Relaxed structures from a DFT study of these cases:
- tetrakis(dimethylamido)hafnium adsorbed on a full inhibitor layer of butanal (bound by butanal + H* → C4H9O*; 3.0 per nm²) on hydroxylated monoclinic ZrO2(-111), with 4.5 bridging OH per nm²
- the reaction [C4H8O]H* + Hf(NMe2)4 → [C4H8O]Hf(NMe2)3* + HNMe2 (Hf(NMe2)4 = tetrakis(dimethylamido)hafnium) at a full inhibitor layer of butanal (bound by butanal + H* → C4H9O*; 3.0 per nm²) on hydroxylated monoclinic ZrO2(-111), with 4.5 bridging OH per nm²
- the reaction O-H* + Hf(NMe2)4 → O-Hf(NMe2)3* + HNMe2 (Hf(NMe2)4 = tetrakis(dimethylamido)hafnium) at a full inhibitor layer of butanal (bound by butanal + H* → C4H9O*; 3.0 per nm²) on hydroxylated monoclinic ZrO2(-111), with 4.5 bridging OH per nm²
- tetrakis(dimethylamido)hafnium adsorbed on a full inhibitor layer of butanal (bound by butanal + H* → C4H9O*; 3.0 per nm²), less one molecule per cell, on hydroxylated monoclinic ZrO2(-111), with 4.5 bridging OH per nm²
- the reaction O-H* + Hf(NMe2)4 → O-Hf(NMe2)3* + HNMe2 (Hf(NMe2)4 = tetrakis(dimethylamido)hafnium) at a full inhibitor layer of butanal (bound by butanal + H* → C4H9O*; 3.0 per nm²), less one molecule per cell, on hydroxylated monoclinic ZrO2(-111), with 4.5 bridging OH per nm²
- the reaction [C4H8O]H* + Hf(NMe2)4 → [C4H8O]Hf(NMe2)3* + HNMe2 (Hf(NMe2)4 = tetrakis(dimethylamido)hafnium) at a full inhibitor layer of butanal (bound by butanal + H* → C4H9O*; 3.0 per nm²), less one molecule per cell, on hydroxylated monoclinic ZrO2(-111), with 4.5 bridging OH per nm²

They can include metastable forms and reference structures, such as a clean host or a free molecule. Learned potentials proposed many of the starting structures, and made any amorphous part.

A slab (C12H36O81Zr36), relaxed in r2SCAN+rVV10 with the first 45 atoms held:
165
Lattice="11.9703 0 0 -4.9808 11.1149 0 0 0 27.5" pbc="T T F"
H 0.136 2.003 6.001
H 6.455 5.707 6.001
H 0.808 9.414 6
H 7.439 2.711 6.131
H 1.79 6.416 6.131
H -3.862 10.115 6.135
O -0.314 2.757 6.399
O 6.005 6.461 6.4
O 0.357 10.167 6.4
O 7.946 3.331 6.665
O 2.297 7.037 6.664
O -3.355 10.739 6.665
O 10.665 0.424 7.316
O 5.014 4.129 7.315
O -0.636 7.834 7.316
O 4.149 0.677 7.63
O 8.146 0.699 7.563
Zr 9.684 2.355 7.648
O -1.501 4.382 7.631
O 2.496 4.404 7.561
Zr 4.033 6.059 7.648
O -3.155 8.109 7.562
O 4.819 8.087 7.63
Zr -1.617 9.764 7.647
Zr 3.741 2.632 8.046
Zr -1.91 6.337 8.046
Zr 4.411 10.042 8.046
Zr 6.226 0.108 8.101
Zr 0.575 3.813 8.1
Zr 6.894 7.518 8.101
O 1.751 2.014 8.175
O 8.07 5.719 8.178
O 2.42 9.424 8.178
Zr 0.501 0.4 8.405
Zr 6.821 4.106 8.405
Zr 1.17 7.811 8.405
O 5.89 2.14 8.743
O 0.24 5.845 8.743
O 6.559 9.55 8.743
O -0.659 2.231 9.026
O 5.661 5.936 9.027
O 0.01 9.641 9.027
O 8.57 3.07 9.241
O 2.919 6.775 9.241
O -2.731 10.48 9.241
O 3.794 3.033 9.985
O -1.844 6.737 9.982
O 4.475 10.438 9.983
O 6.672 0.184 10.305
O 1.039 3.889 10.312
O 7.35 7.599 10.308
O 0.249 0.319 10.539
O 6.562 4.026 10.539
O 0.916 7.727 10.543
Zr -0.086 5.733 10.848
Zr 5.539 2.042 10.867
Zr 6.225 9.443 10.853
O 4.238 0.46 11.029
O -1.401 4.169 11.012
O 4.915 7.877 11.03
Zr -0.263 2.331 11.137
Zr 6.053 6.034 11.158
Zr 0.403 9.745 11.152
Zr 8.619 3.549 11.254
Zr 2.97 7.255 11.264
Zr -2.679 10.955 11.269
O 9.762 1.734 11.435
O 4.104 5.444 11.447
O -1.549 9.143 11.445
Zr 8.423 0.17 11.566
Zr 2.789 3.865 11.604
Zr -2.876 7.574 11.573
O 1.795 1.86 11.902
O 8.138 5.575 11.858
O 2.475 9.285 11.871
O 7.308 1.988 12.048
O 1.658 5.702 12.087
O -3.997 9.404 12.079
O -1.122 6.595 12.439
O 5.204 10.321 12.447
O 4.496 2.882 12.455
O -0.177 2.875 13.15
O 6.165 6.573 13.158
O 0.492 10.252 13.162
O 8.991 3.646 13.435
O 3.325 7.394 13.475
O -2.321 11.059 13.499
O 8.123 0.094 13.68
O 2.458 3.782 13.732
O -3.188 7.465 13.697
Zr 1.548 1.78 14.043
O 6.541 3.92 13.993
Zr 7.871 5.457 13.994
Zr 2.205 9.209 14.016
O 0.234 0.227 14.215
O 0.905 7.622 14.212
Zr 7.709 2.101 14.318
Zr 2.09 5.809 14.364
Zr -1.076 6.999 14.378
Zr -3.56 9.479 14.355
Zr 5.24 10.764 14.386
Zr 4.578 3.336 14.451
O 5.759 1.486 14.639
Zr -1.242 3.586 14.67
O 0.134 5.211 14.74
Zr 5.074 7.336 14.694
O 6.442 8.921 14.723
Zr -0.574 11.016 14.732
O 9.797 1.648 14.931
O 4.152 5.35 14.851
O -1.492 8.979 14.894
O -2.336 5.429 15.136
O 3.981 9.232 15.129
O 3.292 1.782 15.178
O 0.417 2.63 15.746
O 6.723 6.192 15.726
O 1.119 10.026 15.718
O 7.721 2.815 16.227
H 0.943 3.253 16.258
O 2.216 6.466 16.34
O -3.464 10.053 16.324
H 5.83 4.676 16.364
H 7.194 6.669 16.416
H 0.876 9.35 16.359
O 5.573 3.748 16.564
H 3.926 8.249 16.824
H 3.182 0.729 16.918
O 4.306 7.352 16.881
O -1.411 10.95 16.938
C 6.776 3.134 17.157
H 5.992 1.155 17.25
H 3.719 5.471 17.317
C 3.206 6.438 17.272
H -1.972 9.048 17.305
C -2.502 10.011 17.276
H 7.167 3.913 17.833
C 6.347 1.916 17.951
H 7.033 9.379 18.297
H 7.262 1.516 18.401
H 2.149 7.818 18.491
H 1.494 0.262 18.581
H 4.361 2.462 18.566
C 2.698 6.879 18.635
C -3.067 10.364 18.639
C 5.313 2.189 19.032
H 1.96 6.134 18.953
H 5.189 5.529 19.055
H -3.729 8.366 19.068
C -4.152 9.378 19.058
H 4.878 0.098 19.361
H 4.436 7.875 19.419
H -2.26 10.378 19.377
H 5.62 3.059 19.623
C 3.775 7.051 19.703
C 5.129 0.985 19.946
C 4.604 5.794 19.938
H 3.965 4.939 20.175
C 7.23 9.701 20.424
H 6.771 10.693 20.425
H 6.049 0.77 20.495
H 3.292 7.352 20.637
H 4.333 1.146 20.676
H 6.463 8.979 20.71
H 5.3 5.93 20.768
H -3.969 9.693 21.198

A slab (C20H60HfN4O81Zr36), relaxed in r2SCAN+rVV10 with the first 45 atoms held:
202
Lattice="11.9703 0 0 -4.9808 11.1149 0 0 0 30" pbc="T T F"
H 0.136 2.003 6.001
H 6.455 5.707 6.001
H 0.808 9.414 6
H 7.439 2.711 6.131
H 1.79 6.416 6.131
H -3.862 10.115 6.135
O -0.314 2.757 6.399
O 6.005 6.461 6.4
O 0.357 10.167 6.4
O 7.946 3.331 6.665
O 2.297 7.037 6.664
O -3.355 10.739 6.665
O 10.665 0.424 7.316
O 5.014 4.129 7.315
O -0.636 7.834 7.316
O 4.149 0.677 7.63
O 8.146 0.699 7.563
Zr 9.684 2.355 7.648
O -1.501 4.382 7.631
O 2.496 4.404 7.561
Zr 4.033 6.059 7.648
O -3.155 8.109 7.562
O 4.819 8.087 7.63
Zr -1.617 9.764 7.648
Zr 3.741 2.632 8.046
Zr -1.91 6.337 8.046
Zr 4.411 10.042 8.046
Zr 6.226 0.108 8.101
Zr 0.575 3.813 8.1
Zr 6.894 7.518 8.101
O 1.751 2.014 8.175
O 8.07 5.719 8.178
O 2.42 9.424 8.178
Zr 0.501 0.4 8.405
Zr 6.821 4.106 8.405
Zr 1.17 7.811 8.405
O 5.89 2.14 8.743
O 0.24 5.845 8.743
O 6.559 9.55 8.743
O -0.659 2.231 9.026
O 5.661 5.936 9.027
O 0.01 9.641 9.027
O 8.57 3.07 9.241
O 2.919 6.775 9.241
O -2.731 10.48 9.241
O 3.793 3.015 9.987
O -1.849 6.72 9.97
O 4.464 10.435 10.002
O 6.686 0.186 10.319
O 1.032 3.879 10.304
O 7.341 7.602 10.311
O 0.249 0.321 10.542
O 6.559 4.006 10.542
O 0.927 7.732 10.546
Zr -0.079 5.721 10.829
Zr 5.556 2.03 10.872
Zr 6.197 9.463 10.888
O 4.235 0.47 11.038
O 4.912 7.872 11.043
O -1.392 4.166 11.084
Zr 6.048 6.023 11.135
Zr 0.408 9.757 11.136
Zr -0.253 2.327 11.159
Zr 8.619 3.517 11.265
Zr 2.974 7.238 11.26
Zr -2.69 10.973 11.275
O 9.754 1.729 11.405
O 4.097 5.429 11.418
O -1.558 9.16 11.414
Zr -2.885 7.595 11.533
Zr 8.466 0.166 11.634
Zr 2.787 3.837 11.602
O 8.132 5.546 11.846
O 1.785 1.87 11.911
O 2.501 9.285 11.891
O 7.308 1.971 12.098
O 1.652 5.675 12.075
O -4.008 9.418 12.098
O -1.108 6.643 12.37
O 4.515 2.902 12.456
O 5.248 10.348 12.513
O 6.125 6.505 13.14
O 0.532 10.294 13.126
O -0.245 2.7 13.198
O 3.303 7.325 13.447
O 8.949 3.588 13.501
O -2.429 11.078 13.501
O -3.236 7.452 13.617
O 2.437 3.744 13.743
O 8.209 0.135 13.807
Zr 7.834 5.456 13.961
Zr 2.209 9.191 13.989
Zr 1.46 1.775 14.126
O 6.531 3.892 14.173
Zr 2.097 5.78 14.342
Zr -1.075 7.029 14.276
O 0.926 7.636 14.266
Zr -3.57 9.399 14.343
Zr 7.657 2.098 14.426
Zr 4.521 3.275 14.456
O -1.454 9.033 14.547
O 0.277 0.104 14.62
O 5.715 1.451 14.573
O 0.124 5.226 14.579
Zr 5.245 10.681 14.606
Zr -1.252 3.713 14.706
Zr 5.054 7.257 14.693
O 6.423 8.84 14.716
Zr -0.614 10.99 14.669
O 4.137 5.303 14.863
O -2.348 5.537 14.993
O 3.959 9.1 15.081
O 3.278 1.71 15.194
O 9.767 1.786 15.326
O 0.343 2.541 15.748
O 6.755 6.215 15.719
O 1.092 10 15.709
H 0.826 9.182 16.148
H 7.278 6.845 16.235
O 7.396 2.47 16.437
O 2.15 6.351 16.352
O -3.213 8.911 16.445
H 5.725 4.506 16.494
H -1.296 8.188 16.57
O 5.348 3.617 16.657
O 4.249 7.208 16.887
H 3.89 8.113 16.899
O -1.395 10.218 16.918
N 5.276 10.881 16.937
H 8.268 0.469 17.062
H 1.7 0.581 17.077
N -1.52 3.991 17.068
H 8.358 4.136 17.133
C -2.031 8.862 17.069
Hf 10.958 1.869 17.171
H 0.54 4.572 17.169
H -0.597 5.886 17.161
H 3.426 9.846 17.202
H 4.925 1.282 17.319
C 6.402 2.816 17.294
H 3.634 5.339 17.338
H 9.202 5.675 17.261
C 3.138 6.315 17.281
H 1.341 2.884 17.441
H 7.162 10.033 17.352
C -0.44 4.864 17.536
H 5.839 8.915 17.507
H -0.625 10.267 17.499
C 3.917 10.79 17.469
C 9.227 4.621 17.557
C 6.125 9.96 17.676
H 3.018 1.374 17.913
H 6.476 0.819 18.009
C 1.972 1.088 18
C 5.738 1.622 17.968
H 6.799 3.487 18.076
N 1.111 2.253 18.207
H 7.365 7.438 18.391
H -1.864 7.349 18.542
H 2.086 7.715 18.48
C -2.01 8.434 18.546
H -0.431 4.928 18.633
C 2.64 6.781 18.643
H 3.925 10.875 18.561
H 8.486 2.427 18.703
H 9.181 4.58 18.653
H 1.851 0.397 18.831
H 6.056 10.141 18.758
H 1.904 6.044 18.984
H -1.091 8.839 18.985
H 5.157 5.477 19.054
H -3.679 9.686 19.108
N 10.402 1.721 19.204
H 4.399 2.628 19.329
C 5.237 1.925 19.374
H 2.277 3.588 19.367
C 7.707 7.643 19.407
H 4.366 7.82 19.396
C -3.219 8.752 19.424
C 1.411 2.931 19.48
H 4.025 0.136 19.638
C 9.055 2.099 19.573
C 3.725 6.986 19.698
H 0.553 3.512 19.809
H 8.119 6.715 19.812
H 6.033 2.44 19.925
C 4.587 5.753 19.945
H 8.497 1.258 20.021
H 6.831 7.91 20.002
H 0.059 0.722 20.095
C 4.838 0.668 20.137
H 1.642 2.193 20.246
H 3.974 4.893 20.228
H 0.706 11.097 20.216
C 11.046 1.123 20.346
H 9.037 2.916 20.315
H -2.879 8.907 20.453
H 3.246 7.29 20.634
H 10.454 0.28 20.744
H 5.302 5.927 20.751
H 4.503 0.899 21.15
H -0.796 1.831 21.185

A slab (C18H53HfN3O81Zr36), relaxed in r2SCAN+rVV10 with the first 45 atoms held:
192
Lattice="11.9703 0 0 -4.9808 11.1149 0 0 0 30" pbc="T T F"
H 0.136 2.003 6.001
H 6.455 5.707 6.001
H 0.808 9.414 6
H 7.439 2.711 6.131
H 1.79 6.416 6.131
H -3.862 10.115 6.135
O -0.314 2.757 6.399
O 6.005 6.461 6.4
O 0.357 10.167 6.4
O 7.946 3.331 6.665
O 2.297 7.037 6.664
O -3.355 10.739 6.665
O 10.665 0.424 7.316
O 5.014 4.129 7.315
O -0.636 7.834 7.316
O 4.149 0.677 7.63
O 8.146 0.699 7.563
Zr 9.684 2.355 7.648
O -1.501 4.382 7.631
O 2.496 4.404 7.561
Zr 4.033 6.059 7.648
O -3.155 8.109 7.562
O 4.819 8.087 7.63
Zr -1.617 9.764 7.648
Zr 3.741 2.632 8.046
Zr -1.91 6.337 8.046
Zr 4.411 10.042 8.046
Zr 6.226 0.108 8.101
Zr 0.575 3.813 8.1
Zr 6.894 7.518 8.101
O 1.751 2.014 8.175
O 8.07 5.719 8.178
O 2.42 9.424 8.178
Zr 0.501 0.4 8.405
Zr 6.821 4.106 8.405
Zr 1.17 7.811 8.405
O 5.89 2.14 8.743
O 0.24 5.845 8.743
O 6.559 9.55 8.743
O -0.659 2.231 9.026
O 5.661 5.936 9.027
O 0.01 9.641 9.027
O 8.57 3.07 9.241
O 2.919 6.775 9.241
O -2.731 10.48 9.241
O 3.807 3.024 9.974
O -1.857 6.722 9.978
O 4.463 10.416 10.007
O 6.687 0.182 10.32
O 1.025 3.886 10.3
O 7.344 7.596 10.315
O 0.246 0.31 10.544
O 6.569 4.012 10.544
O 0.921 7.734 10.542
Zr -0.09 5.729 10.835
Zr 5.559 2.028 10.866
Zr 6.21 9.454 10.889
O 4.234 0.465 11.047
O -1.393 4.167 11.084
O 4.917 7.876 11.062
Zr 0.406 9.753 11.137
Zr -0.259 2.325 11.159
Zr 6.057 6.024 11.152
Zr 8.624 3.525 11.264
Zr 2.973 7.246 11.259
Zr -2.691 10.95 11.265
O 9.745 1.727 11.387
O 4.103 5.44 11.418
O -1.562 9.151 11.409
Zr 8.469 0.156 11.625
Zr 2.793 3.856 11.563
Zr -2.889 7.587 11.564
O 1.81 1.868 11.86
O 8.14 5.552 11.874
O 2.489 9.278 11.898
O 7.321 1.971 12.087
O 1.651 5.689 12.056
O -4.012 9.399 12.112
O 4.516 2.903 12.422
O -1.124 6.644 12.398
O 5.279 10.373 12.524
O 0.503 10.264 13.132
O -0.257 2.644 13.185
O 6.136 6.514 13.157
O 8.988 3.606 13.523
O 3.281 7.328 13.456
O -2.499 11.051 13.515
O 2.457 3.746 13.679
O -3.229 7.439 13.68
O 8.177 0.092 13.781
Zr 1.523 1.805 14.03
Zr 7.852 5.447 14.003
Zr 2.158 9.175 14.004
O 6.536 3.902 14.064
Zr 2.075 5.76 14.325
Zr -1.1 7.005 14.318
O 0.901 7.615 14.293
Zr 7.674 2.087 14.356
Zr 4.55 3.293 14.417
Zr -3.563 9.4 14.423
O 5.729 1.465 14.512
O 0.085 5.208 14.5
O -1.461 9.027 14.587
Zr 5.184 10.634 14.598
Zr 5.035 7.247 14.693
O 6.411 8.856 14.679
Zr -0.615 11.022 14.676
Zr -1.24 3.691 14.772
O 4.132 5.308 14.822
O 0.302 0.189 14.986
O 3.315 1.727 15.14
O -2.356 5.501 15.148
O 3.915 9.087 15.114
O 9.887 1.633 15.181
O 0.608 2.712 15.6
O 6.714 6.191 15.744
O 1.073 10.076 15.696
O 7.446 2.587 16.287
O 2.075 6.193 16.34
H 7.235 6.763 16.323
H 5.729 4.612 16.41
H 0.876 9.456 16.405
O -3.244 8.946 16.492
O 5.406 3.702 16.584
H -1.238 8.555 16.643
Hf -0.46 1.448 16.702
O -1.57 10.523 16.818
O 4.124 7.15 16.855
H 3.728 8.039 16.86
H 8.338 0.555 16.95
N 5.271 10.781 16.999
N -1.262 3.458 17.12
H 0.588 4.501 17.068
C -2.054 9.13 17.105
H 2.772 0.036 17.188
C 6.516 2.984 17.202
H 3.601 5.257 17.334
C 3.064 6.21 17.269
H 5.252 1.262 17.377
H 6.987 9.634 17.414
H 3.351 9.975 17.43
C 3.915 10.918 17.507
H 2.387 2.163 17.627
C -0.332 4.462 17.642
H -0.793 5.463 17.612
H 5.483 8.747 17.583
C 5.952 9.726 17.732
H 8.913 2.599 17.808
H 6.966 3.716 17.89
H 8.946 4.364 17.871
C 5.949 1.827 18.003
C 9.551 3.456 18.004
H 6.783 1.156 18.222
H 1.921 7.553 18.45
N 0.61 1.389 18.46
H 8.887 0.089 18.573
C 1.935 1.956 18.604
C 2.54 6.663 18.625
C -1.976 8.827 18.596
H -0.085 4.25 18.692
H -1.879 7.737 18.669
H 7.438 7.78 18.817
H 5.931 9.92 18.814
H -1.017 9.232 18.933
H 5.137 5.543 19.046
H 1.858 5.88 18.975
H -3.628 10.145 19.03
H 4.37 2.791 19.102
H 9.878 3.429 19.054
H 2.6 1.279 19.16
H 1.92 2.907 19.163
C 5.295 2.249 19.309
H 4.19 7.827 19.373
C -3.125 9.29 19.489
H 10.912 0.88 19.638
H 4.442 0.293 19.703
C 3.606 6.953 19.677
C -0.027 1.228 19.751
H 5.952 2.959 19.827
C 7.846 8.168 19.753
C 4.547 5.783 19.934
C 5.031 1.056 20.218
H 3.99 4.885 20.212
H -0.056 2.182 20.3
H 8.336 7.337 20.269
H 0.497 0.504 20.394
H 7.009 8.5 20.371
H -2.723 9.642 20.443
H 5.972 0.587 20.522
H 3.104 7.23 20.609
H 5.246 6.008 20.742
H 4.491 1.343 21.123

A slab (C12H36O81Zr36), relaxed in r2SCAN+rVV10 with the first 45 atoms held:
165
Lattice="11.9703 0 0 -4.9808 11.1149 0 0 0 27.5" pbc="T T F"
H 0.136 2.003 6.001
H 6.455 5.707 6.001
H 0.808 9.414 6
H 7.439 2.711 6.131
H 1.79 6.416 6.131
H -3.862 10.115 6.135
O -0.314 2.757 6.399
O 6.005 6.461 6.4
O 0.357 10.167 6.4
O 7.946 3.331 6.665
O 2.297 7.037 6.664
O -3.355 10.739 6.665
O 10.665 0.424 7.316
O 5.014 4.129 7.315
O -0.636 7.834 7.316
O 4.149 0.677 7.63
O 8.146 0.699 7.563
Zr 9.684 2.355 7.648
O -1.501 4.382 7.631
O 2.496 4.404 7.561
Zr 4.033 6.059 7.648
O -3.155 8.109 7.562
O 4.819 8.087 7.63
Zr -1.617 9.764 7.647
Zr 3.741 2.632 8.046
Zr -1.91 6.337 8.046
Zr 4.411 10.042 8.046
Zr 6.226 0.108 8.101
Zr 0.575 3.813 8.1
Zr 6.894 7.518 8.101
O 1.751 2.014 8.175
O 8.07 5.719 8.178
O 2.42 9.424 8.178
Zr 0.501 0.4 8.405
Zr 6.821 4.106 8.405
Zr 1.17 7.811 8.405
O 5.89 2.14 8.743
O 0.24 5.845 8.743
O 6.559 9.55 8.743
O -0.659 2.231 9.026
O 5.661 5.936 9.027
O 0.01 9.641 9.027
O 8.57 3.07 9.241
O 2.919 6.775 9.241
O -2.731 10.48 9.241
O 3.796 3.037 9.983
O -1.839 6.744 9.979
O 4.481 10.459 9.977
O 6.672 0.187 10.307
O 1.039 3.894 10.311
O 7.352 7.608 10.308
O 0.252 0.322 10.541
O 6.561 4.031 10.536
O 0.913 7.728 10.546
Zr -0.093 5.731 10.848
Zr 6.224 9.447 10.847
Zr 5.543 2.049 10.865
O 4.243 0.463 11.022
O -1.407 4.162 10.981
O 4.911 7.879 10.978
Zr -0.261 2.33 11.147
Zr 6.041 6.042 11.157
Zr 0.402 9.746 11.17
Zr 8.622 3.555 11.251
Zr 2.971 7.28 11.256
Zr -2.674 10.973 11.27
O 9.775 1.732 11.477
O 4.103 5.454 11.46
O -1.545 9.14 11.465
Zr 8.413 0.164 11.564
Zr 2.789 3.861 11.598
Zr -2.878 7.573 11.562
O 1.803 1.873 11.905
O 8.12 5.582 11.856
O 2.462 9.304 11.879
O 7.314 1.999 12.045
O 1.66 5.702 12.09
O -3.994 9.411 12.091
O 4.509 2.902 12.448
O -1.172 6.532 12.436
O 5.161 10.258 12.431
O -0.125 2.986 13.138
O 6.158 6.641 13.162
O 0.496 10.283 13.187
O 9.008 3.664 13.436
O 3.356 7.417 13.414
O -2.271 11.071 13.46
O 8.139 0.117 13.685
O 2.476 3.803 13.728
O -3.188 7.496 13.678
O 0.194 0.256 13.947
O 6.551 3.966 13.976
Zr 7.878 5.493 13.987
O 0.845 7.64 13.976
Zr 1.574 1.772 14.07
Zr 2.2 9.183 14.051
Zr 7.733 2.126 14.3
Zr 2.073 5.846 14.277
Zr -3.581 9.535 14.299
Zr 5.246 10.796 14.342
Zr 4.587 3.391 14.44
Zr -1.088 7.021 14.367
O 5.781 1.547 14.61
Zr 4.433 0.013 14.721
Zr -1.212 3.619 14.651
Zr 5.045 7.349 14.704
O 0.17 5.276 14.82
O 6.495 8.986 14.84
O 9.825 1.673 14.95
O 4.115 5.402 14.898
O -1.598 8.933 15.037
O 3.359 1.817 15.122
O -2.328 5.448 15.124
O 4.024 9.254 15.093
O 0.406 2.615 15.718
O 6.721 6.211 15.715
O 1.118 10.065 15.673
O 2.352 7.116 15.976
O -3.396 10.83 16.016
O 7.692 2.799 16.219
H 0.188 1.878 16.3
H 5.85 4.717 16.383
H 7.181 6.686 16.413
H -1.248 9.652 16.491
O 5.573 3.79 16.56
H 1.187 9.811 16.596
H 4.293 8.44 16.926
O -1.245 10.564 16.898
O 4.419 7.477 16.999
C 6.743 3.121 17.143
C 3.044 6.943 17.136
C -2.678 10.758 17.179
H 5.461 1.419 17.259
H 7.714 0.48 17.355
H 2.403 1.751 17.401
H 3.222 5.885 17.371
H 0.408 7.397 17.471
H 0.009 0.817 17.844
H 7.161 3.858 17.846
H -2.968 9.866 17.764
C 6.207 1.905 17.892
C 2.162 0.888 18.03
H 2.434 8.752 18.077
C 7.292 0.904 18.273
C 2.365 7.673 18.284
C 0.903 7.276 18.441
H 8.963 2.252 18.54
H 0.615 3.172 18.48
C 0.761 1.02 18.62
H 0.84 6.209 18.682
H 6.821 0.078 18.818
H 2.901 0.85 18.836
H 5.679 2.262 18.784
C 8.417 1.499 19.112
C 0.515 2.39 19.236
H 2.919 7.494 19.212
H 0.173 9.159 19.231
H 0.608 0.236 19.371
H 9.132 0.731 19.417
C 0.182 8.099 19.5
H -0.856 7.78 19.614
H -0.483 2.462 19.672
H 8.031 1.973 20.019
H 1.243 2.597 20.025
H 0.668 8.007 20.475

A slab (C12H36O81Zr36), relaxed in r2SCAN+rVV10 with the first 45 atoms held:
165
Lattice="11.9703 0 0 -4.9808 11.1149 0 0 0 27.5" pbc="T T F"
H 0.136 2.003 6.001
H 6.455 5.707 6.001
H 0.808 9.414 6
H 7.439 2.711 6.131
H 1.79 6.416 6.131
H -3.862 10.115 6.135
O -0.314 2.757 6.399
O 6.005 6.461 6.4
O 0.357 10.167 6.4
O 7.946 3.331 6.665
O 2.297 7.037 6.664
O -3.355 10.739 6.665
O 10.665 0.424 7.316
O 5.014 4.129 7.315
O -0.636 7.834 7.316
O 4.149 0.677 7.63
O 8.146 0.699 7.563
Zr 9.684 2.355 7.648
O -1.501 4.382 7.631
O 2.496 4.404 7.561
Zr 4.033 6.059 7.648
O -3.155 8.109 7.562
O 4.819 8.087 7.63
Zr -1.617 9.764 7.647
Zr 3.741 2.632 8.046
Zr -1.91 6.337 8.046
Zr 4.411 10.042 8.046
Zr 6.226 0.108 8.101
Zr 0.575 3.813 8.1
Zr 6.894 7.518 8.101
O 1.751 2.014 8.175
O 8.07 5.719 8.178
O 2.42 9.424 8.178
Zr 0.501 0.4 8.405
Zr 6.821 4.106 8.405
Zr 1.17 7.811 8.405
O 5.89 2.14 8.743
O 0.24 5.845 8.743
O 6.559 9.55 8.743
O -0.659 2.231 9.026
O 5.661 5.936 9.027
O 0.01 9.641 9.027
O 8.57 3.07 9.241
O 2.919 6.775 9.241
O -2.731 10.48 9.241
O 3.793 3.04 9.983
O -1.84 6.737 9.98
O 4.482 10.455 9.977
O 6.673 0.186 10.304
O 1.038 3.89 10.313
O 7.35 7.607 10.309
O 0.251 0.32 10.542
O 6.563 4.032 10.535
O 0.912 7.727 10.544
Zr 6.222 9.444 10.849
Zr 5.541 2.052 10.862
Zr -0.089 5.73 10.85
O 4.242 0.467 11.017
O -1.403 4.163 11
O 4.907 7.875 10.989
Zr -0.256 2.327 11.153
Zr 6.043 6.04 11.156
Zr 0.398 9.748 11.156
Zr 8.623 3.553 11.251
Zr 2.967 7.264 11.26
Zr -2.675 10.977 11.27
O 9.775 1.728 11.47
O 4.103 5.453 11.462
O -1.55 9.145 11.452
Zr 8.417 0.166 11.557
Zr 2.781 3.862 11.608
Zr -2.874 7.575 11.563
O 1.806 1.872 11.911
O 8.129 5.579 11.854
O 2.459 9.295 11.871
O 7.315 1.998 12.041
O 1.656 5.703 12.09
O -3.995 9.409 12.092
O 4.509 2.906 12.442
O -1.145 6.569 12.442
O 5.151 10.245 12.436
O -0.13 2.954 13.146
O 6.17 6.643 13.156
O 0.481 10.263 13.176
O 9.012 3.658 13.438
O 3.327 7.41 13.452
O -2.27 11.065 13.457
O 8.134 0.111 13.677
O 2.469 3.795 13.739
O -3.187 7.494 13.675
O 0.181 0.245 13.926
O 6.561 3.958 13.975
Zr 7.881 5.489 13.984
Zr 2.198 9.204 14.02
Zr 1.568 1.757 14.088
O 0.867 7.638 14.124
Zr 7.736 2.121 14.303
Zr 2.077 5.831 14.336
Zr -3.586 9.538 14.291
Zr 4.592 3.386 14.429
Zr -1.094 7.009 14.382
Zr 5.238 10.785 14.35
O 5.785 1.534 14.592
Zr 4.434 0.01 14.722
Zr -1.213 3.61 14.654
Zr 5.062 7.351 14.701
O 0.139 5.242 14.769
O 6.491 8.988 14.843
O 4.151 5.396 14.851
O 9.815 1.651 14.95
O 3.37 1.814 15.116
O -2.34 5.448 15.134
O -1.622 8.929 15.054
O 3.997 9.232 15.11
O 0.394 2.602 15.729
O 6.727 6.209 15.711
O 1.134 10.079 15.674
O -3.406 10.907 15.98
O 7.689 2.784 16.225
O 2.285 6.757 16.204
H 0.198 1.867 16.32
H 5.868 4.715 16.36
H 7.188 6.675 16.415
O 5.577 3.794 16.55
H -1.312 9.656 16.456
H 1.126 9.694 16.553
H 4.068 8.304 16.9
O -1.272 10.568 16.878
O 4.389 7.385 16.957
C 6.739 3.117 17.144
H 5.462 1.415 17.24
H 3.595 5.544 17.23
C 3.182 6.561 17.208
C -2.694 10.825 17.152
H 7.729 0.503 17.44
H 2.613 1.795 17.404
H -3.024 9.955 17.745
H 7.159 3.854 17.845
C 6.182 1.913 17.892
C 2.203 0.968 17.992
H 0.633 6.215 18.118
H 1.14 1.18 18.156
C 7.253 0.922 18.332
H 2.311 7.999 18.521
C 2.6 6.94 18.555
H 8.881 2.3 18.707
H 6.76 0.089 18.846
H 5.624 2.286 18.757
H 1.677 5.025 18.863
C 1.388 6.082 18.898
H 3.948 0.571 19.174
C 8.314 1.533 19.239
C 2.907 0.859 19.337
H 3.374 6.835 19.322
H 3.322 2.974 19.547
H 9.022 0.778 19.586
H 2.452 0.055 19.927
H 7.864 1.996 20.121
C 2.846 2.169 20.113
H 1.812 2.468 20.302
C 0.808 6.416 20.264
H 0.498 7.463 20.313
H -0.065 5.8 20.49
H 3.353 2.091 21.077
H 1.545 6.254 21.054
